Relaxed point defects in AlZn2NO2 (Pca21)

Each is one defect in a periodic cell, named by the atoms that it adds and removes. Nearby atoms may have rearranged, and its site needn't be the most stable one. Unless it was free, the lattice is the bulk crystal's, which may come from another functional.

Al in place of one O atom (Al17N16O31Zn32, charge -1, atomic moments summing to 1.1 μB), loosely relaxed in r2SCAN:
96
Lattice="-10.9948 0 0 -5.4974 9.5997 0 -5.4974 0 -10.2444" pbc="T T T"
Zn -17.017 3.962 -10.194
Zn -14.272 5.617 -10.241
Zn -8.809 5.597 -10.132
N -11.524 0.616 -8.407
N -6.009 0.7 -8.425
N -14.244 8.873 -8.393
N -19.763 8.951 -8.402
Al -11 4.145 -8.26
O -14.256 5.627 -8.264
O -16.804 7.32 -8.254
O -14.195 2.239 -8.242
O -8.523 2.174 -8.233
O -16.973 3.961 -8.217
O -8.382 5.776 -8.215
O -11.345 7.43 -8.2
Zn -13.286 3.966 -7.807
Al -7.71 0.669 -7.719
Al -13.258 0.772 -7.717
Zn -16.116 2.287 -7.703
Zn -13.296 7.26 -7.726
Zn -18.688 7.483 -7.698
Al -15.975 8.816 -7.727
Al -10.491 8.939 -7.717
Zn -10.435 2.01 -7.577
Zn -7.917 3.972 -7.639
Zn -16.104 5.59 -7.642
Zn -10.206 6.043 -7.325
N -15.937 8.905 -5.852
N -13.186 0.685 -5.842
N -7.678 0.654 -5.845
N -10.429 8.931 -5.844
O -5.105 2.267 -5.651
O -13.354 3.984 -5.746
O -16.094 5.615 -5.661
O -13.362 7.327 -5.668
O -10.577 2.198 -5.555
O -7.831 3.974 -5.631
O -7.831 7.362 -5.648
O -10.532 5.76 -5.383
Al -5.953 0.736 -5.152
Zn -8.627 2.235 -5.153
Zn -14.123 2.284 -5.178
Zn -11.425 3.999 -5.249
Al -14.21 8.85 -5.154
Al -11.471 0.696 -5.118
Zn -5.942 3.959 -5.098
Zn -14.189 5.611 -5.13
Zn -16.877 7.335 -5.137
Zn -11.456 7.435 -5.062
Al -8.707 8.877 -5.141
Zn -8.616 5.651 -5.033
N -11.56 0.644 -3.257
N -6.05 0.662 -3.289
N -14.297 8.894 -3.282
N -8.804 8.916 -3.272
O -11.409 3.963 -3.202
O -14.14 5.598 -3.154
O -8.646 2.217 -3.128
O -3.122 2.267 -3.126
O -5.915 3.962 -3.118
O -8.635 5.654 -3.078
O -5.883 7.323 -3.112
O -11.413 7.346 -3.043
Zn -7.838 3.942 -2.664
Al -7.783 0.711 -2.593
Al -2.296 0.734 -2.579
Zn -5.07 2.239 -2.64
Zn -10.612 2.261 -2.627
Zn -10.55 5.608 -2.586
Zn -5.02 5.618 -2.576
Zn -13.365 7.311 -2.564
Zn -7.824 7.359 -2.561
Al -16.028 8.844 -2.578
Al -10.532 8.858 -2.568
Zn -13.26 3.966 -2.533
N -7.716 0.665 -0.722
N -2.241 0.684 -0.712
O -8.075 3.952 -0.733
N -15.967 8.901 -0.71
N -10.459 8.889 -0.704
O -5.155 2.222 -0.638
O -10.67 2.267 -0.576
O -13.39 3.985 -0.565
O -10.66 5.595 -0.595
O -5.15 5.602 -0.634
O -13.413 7.304 -0.537
O -7.872 7.316 -0.529
Zn -6.206 3.907 -0.185
Zn -11.449 7.308 -0.056
Al -5.975 0.718 -0.039
Al -0.496 0.734 -0.048
Zn -8.722 2.23 -0.043
Zn -3.225 2.274 -0.019
Zn -5.908 7.299 0
Al -14.229 8.849 -0.028
Al -8.723 8.847 -0.021

Al in place of one O atom (Al17N16O31Zn32, charge -3), loosely relaxed in r2SCAN:
96
Lattice="-10.9948 0 0 -5.4974 9.5997 0 -5.4974 0 -10.2444" pbc="T T T"
Zn -11.397 7.294 -10.219
Zn -8.87 5.566 -10.081
N -11.521 0.583 -8.411
N -5.988 0.731 -8.432
N -14.238 8.841 -8.391
N -19.755 8.977 -8.4
O -8.482 2.102 -8.263
O -17.036 3.962 -8.259
O -14.319 5.61 -8.286
O -16.818 7.322 -8.266
O -14.175 2.258 -8.24
O -8.428 5.795 -8.172
O -11.383 7.536 -8.21
Al -10.939 4.201 -8.119
Al -7.692 0.633 -7.726
Al -13.239 0.789 -7.716
Zn -16.107 2.331 -7.741
Zn -8.038 3.944 -7.678
Zn -13.241 4.012 -7.729
Zn -16.153 5.576 -7.672
Zn -13.304 7.204 -7.741
Zn -18.711 7.481 -7.706
Al -15.972 8.809 -7.728
Al -10.477 8.982 -7.717
Zn -10.462 2.056 -7.623
Zn -10.344 6.14 -7.202
N -15.939 8.883 -5.851
N -7.672 0.632 -5.849
N -13.185 0.674 -5.837
N -10.426 8.936 -5.838
O -5.112 2.248 -5.679
O -13.441 3.968 -5.656
O -7.823 3.954 -5.659
O -16.114 5.616 -5.686
O -13.373 7.328 -5.662
O -7.828 7.365 -5.639
O -10.551 2.142 -5.484
Zn -11.418 4.01 -5.45
Al -5.957 0.736 -5.154
Zn -8.629 2.227 -5.176
Zn -14.134 2.256 -5.158
O -10.504 5.814 -5.165
Al -14.217 8.848 -5.154
Al -11.466 0.676 -5.11
Zn -5.94 3.944 -5.143
Zn -14.21 5.621 -5.123
Zn -16.884 7.327 -5.142
Al -8.705 8.869 -5.136
Zn -8.58 5.627 -5.047
Zn -11.487 7.466 -5.025
N -6.047 0.663 -3.294
O -11.417 3.936 -3.263
N -14.302 8.895 -3.28
N -8.809 8.902 -3.267
N -11.568 0.626 -3.246
O -5.889 3.948 -3.177
O -14.13 5.615 -3.155
O -8.621 2.219 -3.125
O -3.125 2.243 -3.11
O -8.572 5.629 -3.071
O -5.88 7.332 -3.127
O -11.44 7.377 -3.005
Zn -10.605 2.268 -2.68
Zn -10.538 5.596 -2.735
Al -7.778 0.707 -2.594
Al -2.299 0.72 -2.567
Zn -5.072 2.245 -2.625
Zn -7.777 3.926 -2.619
Zn -13.243 3.967 -2.573
Zn -5.019 5.606 -2.612
Zn -7.815 7.348 -2.556
Al -16.029 8.842 -2.568
Al -10.534 8.867 -2.553
Zn -13.388 7.31 -2.516
N -7.715 0.657 -0.725
N -2.237 0.685 -0.706
O -5.163 2.196 -0.657
O -7.981 3.94 -0.698
O -10.632 5.587 -0.684
O -5.145 5.659 -0.711
N -15.963 8.907 -0.705
N -10.451 8.881 -0.695
O -10.649 2.275 -0.597
O -13.396 3.991 -0.6
O -13.415 7.296 -0.502
O -7.873 7.316 -0.531
Al -0.487 0.749 -0.054
Zn -6.104 3.957 -0.053
Zn -11.434 7.276 -0.073
Al -5.974 0.708 -0.036
Zn -8.694 2.245 -0.038
Zn -3.25 2.291 -0.002
Zn -11.523 3.982 -0.001
Zn -8.761 5.592 -0.014
Al -8.714 8.844 -0.015
Al -14.226 8.85 -0.02

Al in place of one O atom (Al17N16O31Zn32, charge +2, atomic moments summing to 0.6 μB), relaxed in r2SCAN:
96
Lattice="-10.9948 0 0 -5.4974 9.5997 0 -5.4974 0 -10.2444" pbc="T T T"
Zn -16.96 3.951 -10.169
Zn -14.21 5.603 -10.158
Zn -11.445 3.973 -9.985
Al -9.022 3.9 -9.079
N -11.543 0.747 -8.407
N -6.037 0.676 -8.413
N -19.781 8.885 -8.416
N -14.287 8.962 -8.415
O -14.099 2.3 -8.192
O -8.546 2.464 -8.176
O -16.777 4.008 -8.206
O -8.643 5.388 -8.21
O -14.077 5.608 -8.18
O -16.883 7.343 -8.22
O -11.369 7.253 -8.221
Zn -18.869 7.267 -7.759
Al -13.29 0.728 -7.719
Al -7.784 0.802 -7.746
Zn -16.029 2.222 -7.709
Zn -10.864 2.463 -7.698
Zn -10.784 5.424 -7.658
Zn -13.332 7.381 -7.7
Al -10.533 8.819 -7.733
Al -16.027 8.905 -7.73
Zn -13.158 3.979 -7.569
Zn -15.937 5.699 -7.61
Zn -7.377 4.058 -7.213
N -7.728 0.719 -5.877
N -15.961 8.924 -5.869
N -10.474 8.907 -5.869
N -13.213 0.67 -5.845
O -10.641 2.302 -5.694
O -5.127 2.269 -5.655
O -10.615 5.575 -5.702
O -7.899 7.289 -5.719
O -13.398 3.994 -5.55
O -16.1 5.628 -5.635
O -13.375 7.338 -5.643
O -7.827 4 -5.417
Al -11.466 0.741 -5.185
Al -5.994 0.723 -5.184
Zn -14.177 2.231 -5.165
Zn -11.402 7.319 -5.191
Zn -16.944 7.364 -5.188
Al -8.737 8.833 -5.196
Al -14.231 8.889 -5.183
Zn -8.697 2.25 -5.12
Zn -11.487 3.966 -5.02
Zn -5.874 3.964 -4.984
Zn -14.229 5.678 -5.023
Zn -8.774 5.665 -5.01
N -6.073 0.647 -3.312
N -11.516 0.696 -3.319
N -14.302 8.941 -3.311
N -8.799 8.877 -3.325
O -8.646 2.287 -3.078
O -5.909 3.981 -3.051
O -11.357 7.301 -3.132
O -5.92 7.357 -3.136
O -3.156 2.232 -3.005
O -11.428 3.983 -3.037
O -14.176 5.643 -2.953
O -8.673 5.598 -3.043
Al -2.244 0.653 -2.675
Zn -5.187 2.235 -2.652
Zn -13.274 7.424 -2.69
Al -7.798 0.75 -2.596
Zn -10.583 2.25 -2.57
Zn -13.309 3.948 -2.648
Zn -5.158 5.671 -2.566
Zn -7.862 7.322 -2.567
Al -10.527 8.85 -2.621
Al -16.025 8.865 -2.618
Zn -7.791 3.96 -2.456
Zn -10.541 5.632 -2.462
N -2.146 0.576 -0.793
N -7.722 0.715 -0.723
N -15.938 8.897 -0.738
N -10.443 8.933 -0.739
Zn -3.271 2.051 -0.592
O -5.175 2.269 -0.599
O -5.159 5.626 -0.567
O -13.28 7.421 -0.594
O -10.634 2.281 -0.527
O -7.766 3.986 -0.458
O -10.614 5.594 -0.492
Zn -14.262 5.848 -0.524
O -7.888 7.294 -0.523
O -2.512 3.964 -0.346
Al -5.993 0.733 -0.042
Al -0.45 0.719 -0.037
Zn -8.658 2.284 0.001
Zn -11.354 7.352 -0.007
Zn -5.945 7.361 -0.016
Al -8.716 8.831 -0.034
Al -14.211 8.896 -0.043

Al in place of one O atom (Al17N16O31Zn32, charge +4, atomic moments summing to 0.5 μB), loosely relaxed in r2SCAN:
96
Lattice="-10.9948 0 0 -5.4974 9.5997 0 -5.4974 0 -10.2444" pbc="T T T"
Al -11.434 0.794 -10.229
Zn -11.373 7.288 -10.218
Zn -16.845 7.383 -10.233
Zn -16.986 3.964 -10.096
Zn -14.273 5.629 -10.117
Al -9.352 4.034 -9.346
N -11.549 0.685 -8.377
N -6.05 0.713 -8.408
N -19.786 8.889 -8.409
N -14.3 8.955 -8.407
O -8.72 2.515 -8.322
O -14.096 2.283 -8.191
O -8.758 5.322 -8.196
O -16.886 7.293 -8.184
O -11.393 7.326 -8.21
O -16.838 4.008 -8.117
O -14.101 5.61 -8.133
Al -7.8 0.804 -7.766
Zn -18.886 7.243 -7.806
Al -13.282 0.707 -7.696
Zn -16.049 2.244 -7.686
Zn -13.333 7.396 -7.687
Al -16.035 8.852 -7.708
Al -10.536 8.873 -7.72
Zn -10.659 2.218 -7.621
Zn -13.306 3.949 -7.568
Zn -10.633 5.667 -7.572
Zn -15.984 5.666 -7.52
Zn -7.592 3.965 -7.333
N -7.732 0.74 -5.897
N -15.951 8.92 -5.85
N -10.469 8.925 -5.86
N -13.202 0.669 -5.828
O -7.902 7.297 -5.753
O -10.634 2.286 -5.659
O -10.645 5.603 -5.653
O -5.106 2.281 -5.594
O -13.335 3.98 -5.586
O -13.353 7.359 -5.631
O -7.849 3.992 -5.442
O -16.067 5.612 -5.438
Al -11.467 0.727 -5.15
Al -5.998 0.726 -5.187
Zn -14.139 2.229 -5.159
Zn -16.987 7.405 -5.205
Al -8.734 8.837 -5.189
Al -14.225 8.903 -5.172
Zn -8.705 2.231 -5.104
Zn -14.109 5.672 -5.091
Zn -8.772 5.688 -5.059
Zn -11.39 7.361 -5.138
Zn -5.962 3.92 -5.018
Zn -11.436 3.957 -5.009
N -11.505 0.682 -3.292
N -6.062 0.663 -3.298
N -8.79 8.882 -3.317
N -14.288 8.958 -3.3
O -8.675 2.25 -3.096
O -8.703 5.677 -3.106
Zn -5.082 5.68 -3.062
O -11.333 7.328 -3.104
O -5.917 7.362 -3.108
O -3.12 2.236 -3.009
O -11.39 3.99 -3.037
O -5.937 3.972 -2.867
O -14.134 5.632 -2.9
Zn -5.064 2.207 -2.799
Al -2.23 0.641 -2.656
Zn -13.219 7.489 -2.701
Al -7.78 0.765 -2.572
Zn -13.24 3.91 -2.569
Zn -8.023 3.982 -2.63
Al -16.005 8.865 -2.592
Al -10.503 8.869 -2.591
Zn -10.609 2.242 -2.53
Zn -7.855 7.34 -2.535
Zn -10.547 5.651 -2.435
N -2.108 0.514 -0.788
Zn -14.216 5.861 -0.801
N -7.667 0.758 -0.7
Zn -6.143 3.977 -0.732
N -15.904 8.847 -0.713
N -10.415 8.979 -0.713
O -8.008 4.005 -0.608
O -13.255 7.44 -0.6
O -10.664 2.279 -0.499
O -10.659 5.608 -0.471
O -7.828 7.249 -0.492
Zn -3.112 2.014 -0.423
O -2.52 3.969 -0.383
O -5.003 2.451 -0.241
Al -0.425 0.689 -0.028
Zn -8.698 2.272 -0.001
O -4.924 5.296 -0.023
Al -8.687 8.796 -0.021
Al -14.167 8.904 -0.031

Al in place of one O atom (Al17N16O31Zn32, charge -2, atomic moments summing to 0.6 μB), loosely relaxed in r2SCAN:
96
Lattice="-10.9948 0 0 -5.4974 9.5997 0 -5.4974 0 -10.2444" pbc="T T T"
Zn -17.013 3.973 -10.232
Zn -11.401 7.301 -10.238
Zn -8.846 5.577 -10.115
N -11.517 0.599 -8.416
N -5.979 0.707 -8.434
N -14.243 8.849 -8.396
N -19.751 8.971 -8.407
O -8.437 2.117 -8.275
O -14.325 5.642 -8.294
O -16.842 7.316 -8.261
O -14.167 2.273 -8.233
O -17.034 3.972 -8.247
O -8.538 5.785 -8.176
O -11.359 7.477 -8.208
Al -10.938 4.162 -8.117
Zn -13.266 4.055 -7.756
Al -7.68 0.63 -7.726
Al -13.243 0.787 -7.72
Zn -10.371 2.007 -7.669
Zn -16.109 2.321 -7.742
Zn -8.014 3.958 -7.667
Zn -16.145 5.582 -7.653
Zn -13.305 7.224 -7.736
Zn -18.734 7.458 -7.71
Al -15.98 8.803 -7.732
Al -10.471 8.954 -7.723
Zn -10.366 6.11 -7.15
N -7.675 0.639 -5.851
N -15.94 8.889 -5.856
N -13.187 0.677 -5.845
N -10.429 8.929 -5.845
O -5.112 2.254 -5.681
O -13.413 3.973 -5.683
O -7.826 3.967 -5.654
O -16.11 5.617 -5.672
O -13.37 7.324 -5.664
O -10.568 2.173 -5.568
O -7.828 7.36 -5.647
Zn -11.421 4.027 -5.367
Al -5.955 0.737 -5.159
Zn -8.635 2.234 -5.183
Zn -14.133 2.262 -5.172
O -10.499 5.818 -5.165
Al -14.217 8.849 -5.16
Al -11.465 0.693 -5.132
Zn -5.941 3.945 -5.131
Zn -14.208 5.617 -5.117
Zn -16.882 7.334 -5.137
Al -8.705 8.87 -5.143
Zn -8.57 5.635 -5.016
Zn -11.489 7.475 -5.015
N -11.557 0.642 -3.264
N -6.046 0.663 -3.298
N -14.3 8.896 -3.286
N -8.805 8.906 -3.273
O -11.415 3.944 -3.247
O -5.893 3.956 -3.161
O -8.631 2.222 -3.138
O -3.121 2.253 -3.121
O -14.147 5.611 -3.141
O -5.879 7.325 -3.114
O -8.583 5.632 -3.049
O -11.439 7.373 -3.001
Zn -10.603 2.27 -2.657
Zn -10.543 5.604 -2.693
Al -7.78 0.711 -2.603
Al -2.291 0.726 -2.582
Zn -5.069 2.241 -2.64
Zn -7.786 3.923 -2.619
Zn -13.25 3.967 -2.567
Zn -5.031 5.608 -2.573
Zn -7.82 7.355 -2.554
Al -16.028 8.847 -2.58
Al -10.531 8.868 -2.558
Zn -13.388 7.314 -2.527
N -7.714 0.662 -0.732
N -2.23 0.681 -0.717
O -5.149 2.196 -0.664
O -7.992 3.943 -0.695
O -10.644 5.586 -0.661
N -15.961 8.901 -0.714
N -10.45 8.882 -0.697
O -10.649 2.272 -0.587
O -13.392 3.995 -0.591
O -5.161 5.619 -0.649
O -13.415 7.295 -0.506
O -7.867 7.315 -0.528
Al -0.484 0.74 -0.056
Zn -6.128 3.903 -0.055
Zn -11.435 7.285 -0.073
Al -5.973 0.71 -0.045
Zn -8.694 2.241 -0.031
Zn -3.231 2.283 -0.019
Zn -8.768 5.6 -0.02
Al -8.712 8.845 -0.021
Al -14.225 8.853 -0.027

Al in place of one N atom (Al17N15O32Zn32, charge +2), loosely relaxed in r2SCAN:
96
Lattice="-10.9948 0 0 -5.4974 9.5997 0 -5.4974 0 -10.2444" pbc="T T T"
Al -5.975 0.76 -10.242
Zn -14.17 2.294 -10.229
Zn -16.955 3.993 -10.185
Zn -11.461 4.007 -10.225
Zn -14.229 5.621 -10.201
Zn -8.721 5.648 -10.194
Zn -16.949 7.357 -10.195
Al -10.73 0.425 -9.056
N -6.086 0.647 -8.364
N -19.814 8.88 -8.391
N -14.507 9.008 -8.386
O -11.417 4.092 -8.263
O -14.042 2.184 -8.195
O -8.531 2.332 -8.178
O -16.845 3.861 -8.214
O -14.127 5.622 -8.232
O -8.675 5.616 -8.227
O -16.912 7.033 -8.169
O -11.434 7.364 -8.197
Zn -10.541 2.433 -7.78
Al -13.233 0.612 -7.696
Zn -16.037 2.171 -7.676
Zn -13.261 3.951 -7.663
Zn -7.732 4.029 -7.652
Zn -18.863 7.302 -7.683
Zn -13.343 7.327 -7.709
Al -10.553 8.861 -7.667
Al -7.803 0.779 -7.644
Zn -15.952 5.425 -7.59
Zn -10.538 5.686 -7.623
Al -16.093 8.403 -7.423
N -13.169 0.626 -5.843
N -7.719 0.659 -5.761
N -10.465 8.917 -5.767
O -10.646 2.24 -5.744
O -13.341 3.982 -5.697
O -7.889 3.994 -5.683
O -13.374 7.319 -5.683
N -15.969 8.801 -5.686
O -5.113 2.251 -5.575
O -16.068 5.614 -5.644
O -10.627 5.613 -5.65
O -7.891 7.303 -5.628
Zn -14.087 2.245 -5.24
Zn -8.709 2.286 -5.199
Zn -6.018 3.992 -5.165
Al -11.45 0.711 -5.141
Al -5.979 0.733 -5.084
Zn -11.469 3.945 -5.084
Zn -14.193 5.607 -5.059
Zn -8.759 5.614 -5.053
Zn -11.429 7.313 -5.135
Al -14.214 8.811 -5.101
Al -8.71 8.84 -5.122
Zn -16.981 7.233 -5.004
N -11.521 0.688 -3.271
N -14.315 8.854 -3.256
O -8.684 2.306 -3.161
O -3.026 2.287 -3.192
O -5.976 4.093 -3.203
N -8.777 8.924 -3.235
N -6.051 0.741 -3.086
O -11.389 3.984 -3.115
O -14.139 5.608 -3.093
O -8.676 5.633 -3.08
O -11.385 7.338 -3.051
O -5.918 7.322 -3.019
Zn -4.918 2.526 -2.934
Al -7.968 0.751 -2.676
Al -2.25 0.761 -2.585
Al -10.487 8.803 -2.608
Al -16.053 8.853 -2.563
Zn -10.616 2.277 -2.549
Zn -13.243 3.985 -2.491
Zn -7.812 3.977 -2.52
Zn -10.543 5.61 -2.5
Zn -5.018 5.639 -2.497
Zn -13.342 7.313 -2.53
Zn -7.847 7.316 -2.542
Al -6.019 1.013 -1.142
O -5.072 2.476 -0.886
N -7.777 0.738 -0.789
N -2.216 0.733 -0.702
N -15.964 8.943 -0.698
N -10.506 9.085 -0.608
O -10.618 2.288 -0.507
O -13.333 4.006 -0.528
O -7.857 3.989 -0.548
O -10.614 5.674 -0.527
O -5.095 5.663 -0.539
O -13.354 7.365 -0.511
O -7.903 7.356 -0.482
Zn -3.207 2.318 -0.001
Zn -5.902 7.359 -0.005
Al -14.226 8.887 -0.025
Al -8.667 8.9 -0.049

Al in place of one N atom (Al17N15O32Zn32, charge +4), loosely relaxed in r2SCAN:
96
Lattice="-10.9948 0 0 -5.4974 9.5997 0 -5.4974 0 -10.2444" pbc="T T T"
Al -6.008 0.753 -10.236
Zn -14.161 2.284 -10.201
Zn -16.951 3.906 -10.187
Zn -11.437 4.013 -10.201
Zn -14.138 5.6 -10.228
Zn -8.724 5.635 -10.193
Zn -11.476 7.338 -10.229
Al -14.232 8.902 -10.208
Al -17.576 9.276 -9.395
N -19.62 9.003 -8.457
N -6.017 0.696 -8.351
O -17.013 7.78 -8.437
O -14.108 5.66 -8.25
N -14.234 8.912 -8.335
O -8.699 2.215 -8.202
O -14.174 2.358 -8.163
O -11.356 3.878 -8.242
O -16.961 3.978 -8.21
O -8.639 5.643 -8.228
O -11.295 7.336 -8.187
Zn -10.698 2.05 -7.804
Zn -7.88 3.941 -7.656
Zn -13.235 7.331 -7.658
Al -10.502 8.884 -7.673
Al -7.75 0.756 -7.64
Zn -16.141 2.292 -7.627
Zn -13.203 4.03 -7.634
Zn -15.891 5.426 -7.62
Zn -10.517 5.559 -7.634
Zn -18.886 7.309 -7.619
Al -13.427 0.887 -7.539
Al -15.833 8.774 -7.519
N -13.201 0.695 -5.766
N -10.425 8.948 -5.781
N -7.68 0.694 -5.741
O -10.635 2.229 -5.733
O -13.331 4.027 -5.684
O -7.9 3.983 -5.689
O -10.594 5.615 -5.669
O -16.082 5.664 -5.729
N -15.936 8.894 -5.736
O -13.344 7.336 -5.62
O -7.863 7.345 -5.641
O -5.106 2.307 -5.545
Zn -8.707 2.282 -5.158
Zn -6.038 4.051 -5.157
Zn -11.389 7.319 -5.167
Al -11.455 0.748 -5.102
Al -5.946 0.768 -5.076
Zn -14.099 2.333 -5.131
Zn -11.438 3.94 -5.125
Zn -14.208 5.64 -5.052
Zn -8.722 5.632 -5.071
Zn -16.929 7.312 -5.086
Al -14.182 8.851 -5.08
Al -8.698 8.86 -5.08
N -11.536 0.688 -3.25
O -11.379 3.95 -3.151
O -5.954 4.107 -3.192
N -14.301 8.878 -3.21
N -8.776 8.911 -3.215
O -8.642 2.272 -3.061
O -3.033 2.299 -3.121
O -14.16 5.597 -3.084
O -8.62 5.629 -3.104
O -5.9 7.33 -3.083
N -6.006 0.748 -3.045
O -11.375 7.29 -3.046
Zn -4.91 2.567 -2.887
Al -7.885 0.732 -2.623
Al -2.262 0.751 -2.552
Zn -10.602 2.262 -2.552
Zn -10.481 5.542 -2.586
Zn -13.344 7.286 -2.594
Al -10.481 8.759 -2.609
Al -16.072 8.854 -2.58
Zn -13.212 4.004 -2.489
Zn -7.786 3.976 -2.515
Zn -5.035 5.671 -2.483
Zn -7.818 7.321 -2.536
Al -5.849 0.994 -1.119
N -2.248 0.709 -0.677
O -5.018 2.455 -0.748
N -16.037 8.917 -0.707
N -7.62 0.645 -0.61
O -10.514 5.495 -0.581
N -10.578 8.963 -0.598
O -10.584 2.237 -0.507
O -7.81 3.937 -0.54
O -13.313 4.022 -0.522
O -5.1 5.672 -0.517
O -13.34 7.382 -0.501
O -7.933 7.362 -0.497
Zn -11.37 7.108 -0.271
Al -14.355 8.833 -0.103
Zn -3.146 2.314 -0.003

Al in place of one N atom (Al17N15O32Zn32, charge +6), loosely relaxed in r2SCAN:
96
Lattice="-10.9948 0 0 -5.4974 9.5997 0 -5.4974 0 -10.2444" pbc="T T T"
Al -6.056 0.747 -10.229
Zn -14.159 2.292 -10.235
Zn -16.957 3.868 -10.21
Zn -11.382 4.027 -10.214
Zn -14.079 5.552 -10.217
Zn -19.675 5.672 -10.156
Zn -11.52 7.314 -10.238
Al -14.238 8.895 -10.215
Al -17.689 8.715 -9.83
O -17.118 7.969 -8.357
N -19.806 8.95 -8.437
N -6.059 0.698 -8.341
O -14.111 5.673 -8.255
N -14.27 8.95 -8.344
O -8.601 2.284 -8.2
O -14.174 2.35 -8.207
O -16.907 3.988 -8.247
O -11.392 3.993 -8.242
O -8.647 5.659 -8.196
O -11.384 7.338 -8.187
Al -10.605 8.862 -7.654
Al -7.769 0.773 -7.611
Zn -16.177 2.295 -7.638
Zn -13.244 4.018 -7.633
Zn -7.751 4.031 -7.638
Zn -15.857 5.394 -7.59
Zn -10.528 5.663 -7.624
Zn -18.94 7.345 -7.589
Zn -13.279 7.338 -7.645
Al -13.735 0.816 -7.532
Zn -10.301 2.679 -7.472
Al -15.786 8.628 -7.471
N -13.187 0.697 -5.839
N -10.45 8.948 -5.755
N -7.697 0.706 -5.717
O -13.374 4.035 -5.691
O -7.87 3.968 -5.685
O -16.089 5.688 -5.726
N -15.93 8.911 -5.728
O -10.614 2.272 -5.637
O -5.103 2.309 -5.569
O -10.589 5.599 -5.644
O -13.355 7.345 -5.602
O -7.867 7.354 -5.638
Zn -11.404 7.3 -5.185
Al -11.46 0.754 -5.118
Al -5.959 0.794 -5.075
Zn -14.104 2.327 -5.127
Zn -11.527 3.976 -5.073
Zn -6.003 4.057 -5.124
Zn -8.684 5.628 -5.111
Zn -16.946 7.326 -5.07
Al -8.694 8.861 -5.095
Zn -8.649 2.295 -5.042
Zn -14.229 5.649 -5.019
Al -14.185 8.865 -5.049
N -11.552 0.683 -3.274
O -5.91 4.102 -3.169
N -14.306 8.886 -3.178
N -8.755 8.93 -3.245
O -3.046 2.297 -3.129
O -11.442 3.886 -3.136
O -14.149 5.614 -3.056
O -8.547 5.624 -3.148
O -5.903 7.321 -3.089
N -6.016 0.763 -3.024
O -8.642 2.278 -2.997
O -11.342 7.256 -2.976
Zn -4.911 2.546 -2.829
Zn -10.38 5.376 -2.749
Al -10.47 8.807 -2.723
Al -7.887 0.732 -2.589
Al -2.263 0.762 -2.555
Zn -13.352 7.296 -2.607
Zn -7.819 7.336 -2.554
Al -16.099 8.852 -2.594
Zn -10.615 2.224 -2.531
Zn -13.258 3.998 -2.455
Zn -7.737 3.981 -2.501
Zn -5.029 5.686 -2.46
Al -5.865 0.969 -1.06
Zn -11.011 6.993 -0.841
N -2.286 0.713 -0.682
O -5.022 2.405 -0.663
O -10.401 5.312 -0.692
N -16.126 8.904 -0.729
N -10.575 8.895 -0.666
N -7.626 0.593 -0.557
O -10.585 2.193 -0.499
O -7.744 3.909 -0.536
O -13.321 4.045 -0.496
O -5.05 5.696 -0.495
O -7.972 7.346 -0.513
O -13.265 7.483 -0.411
Al -14.495 8.887 -0.064
Zn -3.135 2.328 -0.002

Al in place of one N atom (Al17N15O32Zn32, charge +5, atomic moments summing to 0.4 μB), loosely relaxed in r2SCAN:
96
Lattice="-10.9948 0 0 -5.4974 9.5997 0 -5.4974 0 -10.2444" pbc="T T T"
Al -6.041 0.751 -10.229
Zn -14.16 2.295 -10.23
Zn -16.953 3.877 -10.191
Zn -11.416 4.029 -10.2
Zn -14.123 5.583 -10.206
Zn -8.693 5.662 -10.15
Zn -11.504 7.321 -10.216
Al -14.251 8.893 -10.201
Al -17.707 8.769 -9.597
N -19.662 8.94 -8.46
N -6.015 0.705 -8.344
O -16.996 7.651 -8.344
N -14.262 8.952 -8.331
O -14.144 2.328 -8.201
O -8.623 2.267 -8.201
O -16.906 4.012 -8.228
O -11.411 3.958 -8.231
O -8.659 5.631 -8.196
O -14.151 5.688 -8.243
O -11.339 7.351 -8.171
Zn -15.999 5.609 -7.69
Al -10.531 8.884 -7.656
Al -13.473 0.828 -7.589
Al -7.743 0.77 -7.626
Zn -16.124 2.315 -7.638
Zn -10.458 2.423 -7.614
Zn -13.289 4.041 -7.638
Zn -7.777 3.988 -7.634
Zn -10.541 5.617 -7.619
Zn -18.92 7.286 -7.559
Zn -13.278 7.343 -7.649
Al -15.848 8.732 -7.517
N -13.189 0.698 -5.815
O -16.098 5.693 -5.756
N -10.432 8.95 -5.76
N -7.68 0.708 -5.73
O -10.613 2.26 -5.676
O -13.359 4.028 -5.689
O -7.861 3.98 -5.676
N -15.938 8.918 -5.742
O -5.099 2.308 -5.562
O -10.585 5.616 -5.642
O -13.348 7.349 -5.6
O -7.866 7.352 -5.614
Zn -11.397 7.319 -5.188
Al -11.46 0.758 -5.109
Al -5.946 0.789 -5.073
Zn -14.107 2.322 -5.136
Zn -8.661 2.299 -5.09
Zn -11.493 3.965 -5.116
Zn -5.984 4.062 -5.142
Zn -14.243 5.642 -5.073
Zn -8.693 5.623 -5.083
Zn -16.926 7.327 -5.076
Al -14.189 8.873 -5.08
Al -8.691 8.872 -5.084
N -11.552 0.69 -3.26
O -11.421 3.909 -3.163
O -5.91 4.096 -3.174
N -14.314 8.897 -3.203
N -8.769 8.925 -3.224
O -3.049 2.299 -3.122
O -14.154 5.615 -3.086
O -8.557 5.63 -3.124
O -5.9 7.325 -3.084
N -6.016 0.754 -3.018
O -8.64 2.286 -3.032
O -11.353 7.267 -2.973
Zn -4.924 2.525 -2.818
Zn -10.396 5.419 -2.703
Zn -13.359 7.304 -2.676
Al -10.477 8.802 -2.652
Al -7.886 0.741 -2.599
Al -16.095 8.857 -2.59
Al -2.269 0.762 -2.547
Zn -10.606 2.245 -2.545
Zn -13.242 4.003 -2.486
Zn -7.74 3.979 -2.504
Zn -5.03 5.677 -2.467
Zn -7.816 7.338 -2.532
Al -5.885 0.951 -1.011
Zn -11.234 6.999 -0.76
N -2.279 0.71 -0.673
O -5.039 2.41 -0.664
O -10.443 5.362 -0.673
N -16.1 8.904 -0.72
N -7.662 0.618 -0.606
N -10.601 8.891 -0.602
O -10.591 2.209 -0.511
O -7.777 3.937 -0.536
O -13.317 4.049 -0.518
O -5.057 5.689 -0.498
O -7.951 7.357 -0.494
O -13.225 7.489 -0.378
Al -14.444 8.894 -0.105
Zn -3.14 2.331 -0.007
